Relaxed point defects in CaSn2P2 (P63/mmc)

Each is one defect in a periodic cell, named by the atoms that it adds and removes. Nearby atoms may have rearranged, and its site needn't be the most stable one. Unless it was free, the lattice is the bulk crystal's, which may come from another functional.

One Ca vacancy (Ca13P28Sn28, charge +1, atomic moments summing to 0.5 μB), relaxed in r2SCAN+rVV10:
69
Lattice="7.836 6.7862 0 9.795 -3.3931 0 -3.918 0 -21.569" pbc="T T T"
Ca 7.671 -0.075 -21.472
Ca 1.826 3.374 -21.528
Ca -0.036 -0.077 -21.45
Ca 3.841 -0.093 -21.402
Ca 5.815 3.296 -21.394
Ca 9.834 3.331 -21.414
P 4.721 6.409 -21.119
P 3.86 4.766 -19.832
P 1.812 1.145 -19.581
P 9.685 1.057 -19.607
P 7.819 4.464 -19.626
P 3.894 -2.247 -19.468
P 5.758 1.071 -19.483
Sn 5.902 5.944 -18.599
Sn 3.803 2.364 -18.277
Sn 5.991 -1.239 -18.218
Sn -0.248 2.197 -18.241
Sn 7.789 2.24 -18.156
Sn 11.698 2.224 -18.212
Sn 1.897 -1.121 -18.122
Sn 2.055 -1.104 -14.161
Sn 5.94 -1.103 -14.182
Sn 0.099 2.308 -14.178
Sn 4.001 2.283 -14.177
Sn 7.927 2.298 -14.162
Sn 11.832 2.301 -14.162
Sn 5.966 5.672 -14.186
P 7.914 -2.221 -12.799
P 2.043 1.176 -12.762
P 5.949 1.16 -12.772
P 9.875 1.169 -12.751
P 4 4.554 -12.773
P 7.917 4.57 -12.755
P 11.84 4.565 -12.743
Ca 0.079 0.043 -10.903
Ca 3.999 0.04 -10.887
Ca 7.916 0.03 -10.907
Ca 2.043 3.436 -10.897
Ca 5.956 3.431 -10.904
Ca 9.875 3.432 -10.896
Ca 13.799 3.428 -10.903
P 2.042 -1.095 -9.057
P 5.966 -1.095 -9.065
P 9.875 -1.089 -9.079
P 4.002 2.306 -9.064
P 7.92 2.296 -9.079
P 11.837 2.303 -9.066
P 5.964 5.695 -9.08
Sn 7.922 -2.218 -7.649
Sn 2.031 1.184 -7.649
Sn 5.959 1.183 -7.648
Sn 9.869 1.175 -7.644
Sn 4.003 4.579 -7.649
Sn 7.906 4.565 -7.647
Sn 11.839 4.57 -7.642
Sn 7.72 -2.31 -3.155
Sn 13.56 1.052 -3.156
Sn 1.781 1.088 -3.071
Sn 5.748 1.084 -3.084
Sn 9.686 1.136 -3.145
Sn 7.694 4.472 -3.082
Sn 11.568 4.506 -2.911
P 15.514 2.19 -1.786
P 5.784 -1.183 -1.669
P 9.653 -1.129 -1.741
P 3.767 2.186 -1.664
P 7.728 2.204 -1.67
P 11.669 2.199 -1.656
P 9.482 5.683 -1.494

One Ca vacancy (Ca31P64Sn64, charge -2), relaxed in r2SCAN+rVV10:
159
Lattice="15.672 0 0 7.836 13.5723 0 0 0 21.569" pbc="T T T"
Ca 3.825 0.001 0
Ca 7.839 0 -0.002
Ca 1.915 3.308 0.003
Ca 13.765 3.309 -0.002
Ca 5.868 3.387 0.007
Ca 9.811 3.386 0.004
Ca 3.921 6.786 0
Ca 7.84 6.802 0.005
Ca 11.757 6.787 -0.001
Ca 9.749 10.266 -0.002
P 5.864 1.119 1.816
P 9.811 1.117 1.813
P 3.905 4.512 1.818
P 7.838 4.522 1.831
P 11.77 4.511 1.817
P 15.673 4.519 1.837
P 5.877 7.933 1.814
P 9.795 7.932 1.817
P 13.715 7.914 1.827
P 17.627 7.915 1.826
P 11.754 11.308 1.837
P 15.672 11.302 1.825
P 19.589 11.306 1.834
P 1.969 1.132 1.878
P 13.707 1.131 1.868
P 7.837 11.299 1.871
Sn 7.842 2.237 3.217
Sn 15.673 2.238 3.249
Sn 13.714 5.643 3.239
Sn 17.636 5.644 3.238
Sn 5.862 5.669 3.219
Sn 9.819 5.666 3.221
Sn 15.674 9.046 3.242
Sn 19.602 9.049 3.237
Sn 11.747 9.051 3.239
Sn 13.71 12.447 3.237
Sn 17.64 12.447 3.237
Sn 21.569 12.451 3.248
Sn 3.912 2.254 3.267
Sn 11.769 2.252 3.262
Sn 7.838 9.061 3.263
Sn 9.78 12.448 3.251
Sn 3.913 2.257 7.535
Sn 7.835 2.26 7.536
Sn 11.758 2.257 7.535
Sn 15.672 2.257 7.538
Sn 5.876 5.653 7.537
Sn 9.795 5.653 7.537
Sn 13.713 5.653 7.536
Sn 17.63 5.653 7.536
Sn 11.754 9.047 7.536
Sn 15.672 9.046 7.537
Sn 19.589 9.047 7.535
Sn 7.836 9.051 7.535
Sn 9.791 12.442 7.538
Sn 13.712 12.439 7.536
Sn 17.631 12.439 7.536
Sn 21.551 12.441 7.537
P 1.956 1.128 8.966
P 5.874 1.125 8.96
P 9.792 1.125 8.959
P 13.71 1.127 8.965
P 3.914 4.521 8.96
P 7.833 4.52 8.96
P 11.753 4.521 8.96
P 15.669 4.522 8.96
P 5.873 7.914 8.96
P 9.794 7.914 8.96
P 13.711 7.914 8.962
P 17.628 7.913 8.961
P 7.833 11.307 8.965
P 11.752 11.306 8.96
P 15.669 11.306 8.961
P 19.586 11.305 8.96
Ca 0 0 10.784
Ca 3.917 0 10.784
Ca 7.836 0 10.784
Ca 11.754 0 10.784
Ca 1.959 3.393 10.785
Ca 5.876 3.393 10.782
Ca 9.796 3.392 10.782
Ca 13.713 3.392 10.784
Ca 3.918 6.786 10.784
Ca 7.836 6.787 10.782
Ca 11.754 6.786 10.784
Ca 15.672 6.785 10.786
Ca 5.877 10.18 10.784
Ca 9.794 10.18 10.784
Ca 13.712 10.18 10.786
Ca 17.632 10.18 10.786
P 3.922 2.267 12.609
P 7.839 2.267 12.607
P 11.755 2.267 12.608
P 15.675 2.266 12.603
P 5.88 5.659 12.607
P 9.797 5.659 12.607
P 13.714 5.658 12.609
P 17.635 5.659 12.609
P 7.839 9.051 12.608
P 11.755 9.051 12.609
P 15.675 9.052 12.609
P 19.594 9.051 12.609
P 9.797 12.445 12.603
P 13.716 12.447 12.609
P 17.633 12.447 12.609
P 21.552 12.445 12.602
Sn 1.956 1.131 14.031
Sn 5.877 1.133 14.033
Sn 9.795 1.134 14.033
Sn 13.716 1.131 14.03
Sn 3.918 4.526 14.033
Sn 7.836 4.526 14.031
Sn 11.753 4.525 14.033
Sn 15.672 4.521 14.033
Sn 5.878 7.919 14.033
Sn 9.794 7.919 14.033
Sn 13.712 7.919 14.032
Sn 17.632 7.919 14.032
Sn 7.836 11.316 14.03
Sn 11.75 11.315 14.033
Sn 15.672 11.313 14.032
Sn 19.594 11.315 14.033
Sn 1.944 1.124 18.317
Sn 5.873 1.127 18.33
Sn 9.804 1.126 18.329
Sn 13.735 1.123 18.316
Sn 3.912 4.524 18.33
Sn 7.839 4.527 18.325
Sn 11.767 4.523 18.328
Sn 15.676 4.511 18.305
Sn 5.877 7.929 18.33
Sn 9.799 7.93 18.328
Sn 13.696 7.907 18.346
Sn 7.84 11.333 18.316
Sn 11.745 11.32 18.302
Sn 15.673 11.335 18.349
Sn 19.602 11.317 18.299
Sn 17.653 7.904 18.35
P 3.924 2.266 19.733
P 7.842 2.271 19.742
P 11.76 2.265 19.73
P 15.677 2.273 19.698
P 13.719 5.641 19.75
P 5.886 5.658 19.743
P 9.798 5.659 19.74
P 7.841 9.054 19.731
P 11.743 9.062 19.749
P 15.676 9.051 19.736
P 9.807 12.442 19.695
P 21.545 12.439 19.689
P 17.65 12.454 19.75
P 17.637 5.64 19.755
P 19.609 9.06 19.751
P 13.703 12.455 19.752
Ca 11.853 -0.001 21.565
Ca 15.674 6.771 21.563
Ca 13.702 10.186 21.562
Ca 17.645 10.186 21.561
Ca 5.927 10.264 21.566

One Ca vacancy (Ca31P64Sn64, charge -1, atomic moments summing to 0.5 μB), relaxed in r2SCAN+rVV10:
159
Lattice="15.672 0 0 7.836 13.5723 0 0 0 21.569" pbc="T T T"
Ca 5.806 3.345 0.028
Ca 9.749 3.348 0.029
Ca 13.699 3.276 0.024
Ca 17.531 3.279 0.024
Ca 11.696 6.745 0.023
Ca 15.611 6.732 0.014
Ca 19.531 6.744 0.019
Ca 7.779 6.759 0.028
Ca 13.642 10.144 0.013
Ca 17.58 10.142 0.01
Ca 9.693 10.215 0.02
Ca 21.532 10.213 0.02
Ca 11.61 13.532 0.023
Ca 15.613 13.533 0.02
Ca 19.618 13.531 0.023
P 5.8 1.078 1.839
P 9.745 1.079 1.838
P 3.842 4.471 1.841
P 11.707 4.471 1.844
P 5.814 7.889 1.836
P 9.733 7.891 1.84
P 13.654 7.875 1.842
P 17.565 7.874 1.837
P 15.609 11.262 1.837
P 1.9 1.09 1.896
P 13.644 1.091 1.896
P 7.773 4.48 1.852
P 15.61 4.478 1.858
P 7.775 11.261 1.89
P 11.69 11.267 1.856
P 19.526 11.265 1.853
Sn 7.774 2.202 3.241
Sn 5.8 5.624 3.241
Sn 9.751 5.625 3.244
Sn 3.846 2.214 3.279
Sn 11.7 2.215 3.282
Sn 15.609 2.206 3.266
Sn 13.653 5.612 3.258
Sn 17.572 5.612 3.254
Sn 7.775 9.019 3.276
Sn 11.69 9.01 3.256
Sn 15.613 9.009 3.254
Sn 19.533 9.007 3.252
Sn 9.72 12.406 3.262
Sn 13.651 12.403 3.254
Sn 17.572 12.404 3.251
Sn 21.502 12.406 3.261
Sn 3.916 2.259 7.538
Sn 7.837 2.261 7.539
Sn 11.759 2.259 7.538
Sn 15.674 2.259 7.54
Sn 5.878 5.654 7.539
Sn 9.797 5.654 7.54
Sn 13.714 5.654 7.539
Sn 17.631 5.654 7.538
Sn 7.838 9.05 7.538
Sn 11.756 9.047 7.539
Sn 15.673 9.046 7.541
Sn 19.59 9.047 7.538
Sn 9.795 12.441 7.54
Sn 13.714 12.439 7.538
Sn 17.632 12.439 7.538
Sn 21.551 12.441 7.538
P 1.958 1.128 8.964
P 5.876 1.126 8.96
P 9.794 1.126 8.959
P 13.713 1.127 8.964
P 3.915 4.521 8.96
P 7.835 4.521 8.96
P 11.754 4.521 8.961
P 15.67 4.522 8.961
P 5.874 7.914 8.959
P 9.795 7.914 8.96
P 13.712 7.913 8.963
P 17.629 7.914 8.962
P 7.835 11.307 8.963
P 11.754 11.306 8.96
P 15.671 11.306 8.962
P 19.587 11.306 8.96
Ca 0.002 0.001 10.789
Ca 3.919 0.001 10.788
Ca 7.838 0.001 10.788
Ca 11.757 0.001 10.788
Ca 1.96 3.393 10.789
Ca 5.878 3.393 10.786
Ca 9.797 3.393 10.786
Ca 13.715 3.392 10.789
Ca 3.92 6.787 10.788
Ca 7.837 6.788 10.786
Ca 11.755 6.787 10.789
Ca 15.674 6.786 10.79
Ca 5.879 10.181 10.788
Ca 9.796 10.181 10.788
Ca 13.714 10.18 10.79
Ca 17.633 10.181 10.79
P 3.924 2.268 12.615
P 7.841 2.268 12.614
P 11.757 2.268 12.615
P 15.677 2.267 12.614
P 5.882 5.66 12.614
P 9.799 5.66 12.613
P 13.716 5.66 12.616
P 17.637 5.66 12.615
P 7.841 9.052 12.615
P 11.757 9.053 12.616
P 15.677 9.054 12.615
P 19.596 9.053 12.616
P 9.8 12.447 12.612
P 13.718 12.448 12.615
P 17.636 12.448 12.616
P 21.554 12.446 12.611
Sn 1.961 1.133 14.038
Sn 5.88 1.135 14.037
Sn 9.797 1.135 14.038
Sn 13.716 1.133 14.037
Sn 3.921 4.527 14.037
Sn 7.838 4.528 14.035
Sn 11.755 4.527 14.037
Sn 15.674 4.525 14.039
Sn 5.88 7.92 14.037
Sn 9.797 7.919 14.037
Sn 13.715 7.92 14.036
Sn 17.634 7.92 14.036
Sn 7.838 11.315 14.036
Sn 11.754 11.315 14.039
Sn 15.674 11.314 14.036
Sn 19.595 11.315 14.039
Sn 1.884 1.081 18.348
Sn 13.672 1.083 18.348
Sn 15.614 4.466 18.336
Sn 7.78 11.288 18.345
Sn 11.686 11.277 18.333
Sn 19.544 11.276 18.33
Sn 5.816 1.088 18.357
Sn 9.742 1.087 18.358
Sn 3.856 4.481 18.357
Sn 7.781 4.485 18.352
Sn 11.702 4.481 18.358
Sn 5.819 7.88 18.356
Sn 9.738 7.883 18.355
Sn 13.636 7.864 18.368
Sn 17.59 7.864 18.369
Sn 15.615 11.29 18.369
P 15.617 2.225 19.729
P 9.743 12.402 19.723
P 21.489 12.4 19.719
P 3.861 2.222 19.759
P 7.782 2.23 19.771
P 11.702 2.222 19.76
P 5.828 5.614 19.771
P 9.737 5.618 19.77
P 13.658 5.598 19.774
P 17.576 5.6 19.774
P 7.78 9.014 19.756
P 11.683 9.02 19.773
P 15.615 9.009 19.756
P 19.549 9.018 19.771
P 13.645 12.413 19.774
P 17.591 12.411 19.773

One interstitial P atom (Ca14P29Sn28, charge -3), relaxed in r2SCAN+rVV10:
71
Lattice="7.836 6.7862 0 9.795 -3.3931 0 -3.918 0 -21.569" pbc="T T T"
Ca -0.006 -0.008 -21.359
Ca 3.919 0.001 -21.356
Ca 7.787 -0.021 -21.388
Ca 1.958 3.399 -21.364
Ca 5.88 3.436 -21.38
Ca 9.835 3.367 -21.39
Ca 13.707 3.395 -21.302
P 9.748 1.09 -19.733
P 5.859 1.182 -19.7
P 7.891 4.494 -19.72
P 1.951 1.131 -19.601
P 3.947 -2.256 -19.498
P -1.977 1.105 -19.505
P 3.899 4.561 -19.496
Sn 7.853 2.249 -18.312
Sn 1.893 -1.168 -18.221
Sn 3.97 2.223 -18.215
Sn 0.008 2.322 -18.222
Sn 5.894 -1.202 -17.962
Sn 11.796 2.294 -17.967
Sn 5.821 5.672 -17.959
P 13.718 3.373 -16.183
Sn 5.896 -1.198 -14.396
Sn 11.8 2.295 -14.394
Sn 5.824 5.676 -14.406
Sn 1.903 -1.164 -14.139
Sn 9.81 -1.065 -14.138
Sn 3.976 2.228 -14.148
Sn 7.86 2.253 -14.05
P 7.823 -2.284 -12.859
P 11.79 4.531 -12.86
P 3.908 4.565 -12.865
P 1.958 1.135 -12.759
P 5.866 1.186 -12.663
P 9.755 1.095 -12.627
P 7.896 4.5 -12.645
Ca 13.717 3.399 -11.059
Ca 0.002 -0.004 -11.004
Ca 3.928 0.004 -11.004
Ca 7.796 -0.017 -10.973
Ca 1.966 3.404 -10.998
Ca 5.89 3.44 -10.982
Ca 9.84 3.373 -10.971
P 1.977 -1.122 -9.117
P 5.862 -1.145 -9.11
P 9.799 -1.138 -9.116
P 3.922 2.273 -9.117
P 7.84 2.265 -9.09
P 11.789 2.261 -9.111
P 5.873 5.681 -9.119
Sn 7.83 -2.244 -7.697
Sn 1.965 1.146 -7.698
Sn 5.867 1.137 -7.702
Sn 9.811 1.138 -7.707
Sn 3.934 4.539 -7.694
Sn 11.75 4.528 -7.691
Sn 7.835 4.554 -7.711
Sn 7.821 -2.262 -3.103
Sn 1.943 1.145 -3.097
Sn 5.871 1.14 -3.094
Sn 9.773 1.131 -3.091
Sn 13.718 1.136 -3.089
Sn 7.843 4.531 -3.101
Sn 11.743 4.549 -3.084
P 9.769 -1.15 -1.681
P 5.885 -1.127 -1.676
P 3.912 2.253 -1.677
P 7.829 2.267 -1.675
P 11.749 2.261 -1.702
P 15.699 2.256 -1.685
P 9.78 5.676 -1.674

One interstitial P atom (Ca14P29Sn28, charge -1), relaxed in r2SCAN+rVV10:
71
Lattice="7.836 6.7862 0 9.795 -3.3931 0 -3.918 0 -21.569" pbc="T T T"
Ca -0.014 0 -21.327
Ca 3.912 0.002 -21.325
Ca 7.81 -0.005 -21.331
Ca 1.948 3.401 -21.325
Ca 5.868 3.412 -21.329
Ca 9.8 3.388 -21.323
Ca 13.701 3.392 -21.284
P 1.946 1.131 -19.564
P 5.864 1.141 -19.577
P 9.773 1.125 -19.57
P 7.832 4.519 -19.558
P 3.922 -2.26 -19.453
P -1.973 1.121 -19.472
P 3.9 4.535 -19.459
Sn 7.827 2.244 -18.173
Sn 1.915 -1.136 -18.143
Sn 3.933 2.219 -18.142
Sn 0.016 2.284 -18.149
Sn 5.886 -1.203 -17.97
Sn 11.804 2.286 -17.955
Sn 5.813 5.676 -17.97
P 13.719 3.382 -16.181
Sn 5.89 -1.204 -14.387
Sn 11.82 2.287 -14.389
Sn 5.832 5.672 -14.42
Sn 1.935 -1.143 -14.211
Sn 9.835 -1.115 -14.221
Sn 3.952 2.218 -14.219
Sn 7.842 2.249 -14.183
P 7.841 -2.275 -12.906
P 3.924 4.536 -12.907
P 11.775 4.519 -12.892
P 1.967 1.128 -12.797
P 5.881 1.141 -12.781
P 9.799 1.124 -12.801
P 7.853 4.515 -12.794
Ca 13.728 3.394 -11.077
Ca 0.007 -0.004 -11.038
Ca 3.933 0.001 -11.032
Ca 7.832 -0.007 -11.037
Ca 1.974 3.403 -11.038
Ca 5.887 3.414 -11.031
Ca 9.821 3.385 -11.034
P 1.976 -1.129 -9.196
P 5.885 -1.136 -9.189
P 9.807 -1.127 -9.195
P 3.93 2.272 -9.188
P 7.852 2.268 -9.185
P 11.782 2.27 -9.186
P 5.881 5.67 -9.186
Sn 7.843 -2.243 -7.764
Sn 1.968 1.142 -7.775
Sn 5.885 1.143 -7.771
Sn 9.81 1.143 -7.772
Sn 3.931 4.538 -7.756
Sn 7.845 4.543 -7.772
Sn 11.759 4.536 -7.762
Sn 7.817 -2.253 -3.027
Sn 1.946 1.148 -3.03
Sn 5.864 1.144 -3.022
Sn 9.776 1.14 -3.02
Sn 13.706 1.146 -3.024
Sn 7.828 4.538 -3.034
Sn 11.739 4.543 -3.024
P 5.868 -1.128 -1.598
P 9.779 -1.139 -1.603
P 3.908 2.268 -1.602
P 7.825 2.272 -1.603
P 11.747 2.268 -1.609
P 15.676 2.269 -1.604
P 9.779 5.668 -1.605

One interstitial P atom (Ca14P29Sn28, charge +1), relaxed in r2SCAN+rVV10:
71
Lattice="7.836 6.7862 0 9.795 -3.3931 0 -3.918 0 -21.569" pbc="T T T"
Ca 5.864 -3.359 -21.523
Ca 0.02 0.026 -21.524
Ca 3.926 0.009 -21.491
Ca 7.842 0.023 -21.525
Ca 1.952 3.408 -21.511
Ca 5.884 3.395 -21.518
Ca 9.809 3.414 -21.496
P 5.891 1.141 -19.691
P 1.964 1.156 -19.68
P 9.798 1.152 -19.705
P 3.919 -2.257 -19.637
P -1.952 1.146 -19.646
P 3.918 4.542 -19.621
P 7.83 4.548 -19.542
Sn 5.855 5.685 -18.393
Sn 3.946 2.225 -18.257
Sn 2.014 -1.075 -18.21
Sn 5.881 -1.128 -18.203
Sn 7.845 2.186 -18.236
Sn 0.028 2.29 -18.231
Sn 11.721 2.268 -18.212
P -2.391 -0.027 -16.182
Sn 2.022 -1.076 -14.151
Sn 5.885 -1.131 -14.16
Sn 11.729 2.266 -14.15
Sn 9.827 -1.107 -14.129
Sn 3.95 2.223 -14.104
Sn 7.852 2.185 -14.13
Sn 5.859 5.687 -13.971
P 7.834 4.546 -12.823
P 7.846 -2.248 -12.714
P 5.898 1.138 -12.676
P 1.968 1.154 -12.681
P 9.802 1.151 -12.66
P 3.923 4.54 -12.742
P 11.761 4.528 -12.724
Ca 3.933 0.009 -10.87
Ca 11.75 0.016 -10.854
Ca 9.813 3.412 -10.87
Ca 0.024 0.025 -10.84
Ca 7.847 0.023 -10.837
Ca 5.891 3.396 -10.846
Ca 13.703 3.425 -10.838
P 3.929 2.284 -9.055
P 1.971 -1.118 -9.043
P 5.892 -1.109 -9.027
P 9.803 -1.113 -9.022
P 7.854 2.296 -9.035
P 11.762 2.283 -9.039
P 5.889 5.673 -9.049
Sn 7.84 -2.249 -7.606
Sn 1.975 1.157 -7.625
Sn 5.883 1.175 -7.621
Sn 9.803 1.167 -7.61
Sn 3.928 4.55 -7.624
Sn 11.76 4.549 -7.614
Sn 7.841 4.563 -7.61
Sn 7.835 -2.237 -3.18
Sn 1.956 1.144 -3.19
Sn 5.887 1.156 -3.177
Sn 9.795 1.172 -3.176
Sn 13.716 1.168 -3.188
Sn 7.839 4.551 -3.17
Sn 11.751 4.563 -3.186
P 5.882 -1.116 -1.753
P 9.803 -1.111 -1.768
P 3.921 2.279 -1.775
P 11.766 2.294 -1.76
P 15.673 2.283 -1.753
P 7.84 2.283 -1.744
P 9.802 5.673 -1.745

One interstitial P atom (Ca14P29Sn28, charge -2, atomic moments summing to 0.6 μB), relaxed in r2SCAN+rVV10:
71
Lattice="7.836 6.7862 0 9.795 -3.3931 0 -3.918 0 -21.569" pbc="T T T"
Ca 7.805 -0.014 -21.358
Ca 1.955 3.4 -21.351
Ca 5.876 3.419 -21.357
Ca 9.817 3.379 -21.359
Ca -0.008 -0.008 -21.349
Ca 3.92 0.001 -21.348
Ca 13.709 3.393 -21.305
P 1.951 1.129 -19.584
P 9.769 1.111 -19.648
P 5.862 1.154 -19.634
P 7.858 4.508 -19.637
P 3.941 -2.262 -19.484
P -1.977 1.108 -19.488
P 3.903 4.553 -19.483
Sn 1.912 -1.155 -18.186
Sn 3.951 2.225 -18.18
Sn 7.841 2.246 -18.243
Sn 0.012 2.298 -18.187
Sn 5.89 -1.205 -17.965
Sn 11.803 2.29 -17.967
Sn 5.819 5.67 -17.96
P 13.717 3.377 -16.181
Sn 5.891 -1.202 -14.394
Sn 11.81 2.291 -14.391
Sn 5.824 5.674 -14.406
Sn 1.92 -1.151 -14.177
Sn 9.815 -1.09 -14.175
Sn 3.961 2.228 -14.182
Sn 7.848 2.251 -14.118
P 7.824 -2.281 -12.877
P 11.782 4.526 -12.875
P 3.913 4.555 -12.878
P 1.96 1.133 -12.778
P 9.776 1.116 -12.714
P 5.87 1.158 -12.726
P 7.866 4.512 -12.725
Ca 13.718 3.397 -11.057
Ca 0.001 -0.004 -11.016
Ca 3.929 0.004 -11.013
Ca 7.813 -0.01 -11.003
Ca 1.964 3.405 -11.012
Ca 5.887 3.424 -11.005
Ca 9.824 3.382 -11.002
P 9.799 -1.132 -9.15
P 1.973 -1.126 -9.148
P 5.874 -1.139 -9.141
P 3.924 2.275 -9.147
P 7.844 2.267 -9.136
P 11.78 2.268 -9.142
P 5.876 5.674 -9.146
Sn 7.836 -2.245 -7.721
Sn 1.963 1.146 -7.731
Sn 5.875 1.142 -7.732
Sn 9.806 1.143 -7.733
Sn 3.929 4.542 -7.717
Sn 7.836 4.546 -7.734
Sn 11.754 4.533 -7.719
Sn 7.825 -2.256 -3.074
Sn 1.949 1.145 -3.071
Sn 5.87 1.141 -3.062
Sn 9.783 1.137 -3.06
Sn 13.713 1.14 -3.062
Sn 7.836 4.536 -3.077
Sn 11.745 4.542 -3.058
P 11.753 2.262 -1.656
P 15.688 2.264 -1.652
P 5.881 -1.13 -1.644
P 9.782 -1.144 -1.65
P 3.913 2.259 -1.643
P 7.831 2.27 -1.646
P 9.782 5.669 -1.649

One interstitial P atom (Ca14P29Sn28, atomic moments summing to 0.5 μB), loosely relaxed in r2SCAN+rVV10:
71
Lattice="7.836 6.7862 0 9.795 -3.3931 0 -3.918 0 -21.569" pbc="T T T"
Ca 5.545 -2.865 -21.462
Ca -0.3 0.52 -21.497
Ca 7.511 0.531 -21.454
Ca 1.614 3.902 -21.482
Ca 9.509 3.908 -21.462
Ca 3.611 0.516 -21.415
Ca 5.562 3.877 -21.449
P 3.547 5.028 -19.651
P 7.557 5.032 -19.654
P 7.521 -1.753 -19.642
P 1.625 1.656 -19.618
P 9.463 1.654 -19.641
P 3.626 -1.749 -19.499
P 5.554 1.608 -19.535
Sn 5.545 6.124 -18.388
Sn 1.62 -0.592 -18.161
Sn 9.461 -0.612 -18.182
Sn 3.589 2.764 -18.188
Sn 7.523 2.768 -18.197
Sn 11.414 2.732 -18.138
Sn 5.654 -0.817 -17.995
P 6.833 -2.908 -16.171
Sn 6.118 5.33 -14.347
Sn 2.347 -1.646 -14.197
Sn 4.301 1.735 -14.185
Sn 8.193 1.719 -14.166
Sn 0.351 1.77 -14.171
Sn 12.089 1.782 -14.236
Sn 6.201 -1.62 -13.976
P 4.283 4.063 -12.855
P 8.15 4.054 -12.874
P 2.322 0.623 -12.766
P 8.195 -2.757 -12.709
P 10.144 0.635 -12.725
P 6.225 0.67 -12.667
P 12.079 3.993 -12.702
Ca 0.369 -0.512 -10.925
Ca 4.263 -0.501 -10.867
Ca 8.203 -0.494 -10.852
Ca 2.321 2.899 -10.95
Ca 6.237 2.939 -10.926
Ca 10.111 2.887 -10.925
Ca 14.059 2.879 -10.887
P 0.377 1.748 -9.055
P 12.103 1.748 -9.08
P 4.275 1.776 -9.083
P 8.188 1.77 -9.054
P 10.143 5.14 -9.056
P 6.237 5.156 -9.06
P 6.235 -1.645 -9.032
Sn 8.205 -2.764 -7.627
Sn 2.337 0.634 -7.646
Sn 6.217 0.65 -7.645
Sn 10.156 0.633 -7.646
Sn 4.265 4.03 -7.648
Sn 8.181 4.034 -7.621
Sn 12.094 4.002 -7.638
Sn 7.527 -1.723 -3.171
Sn 1.619 1.661 -3.157
Sn 5.563 1.674 -3.166
Sn 9.475 1.669 -3.161
Sn 13.386 1.679 -3.166
Sn 7.522 5.06 -3.152
Sn 11.432 5.071 -3.146
P 3.59 2.791 -1.754
P 1.639 -0.608 -1.724
P 5.584 -0.6 -1.74
P 9.47 -0.595 -1.732
P 7.523 2.781 -1.731
P 11.436 2.795 -1.733
P 15.354 2.795 -1.738
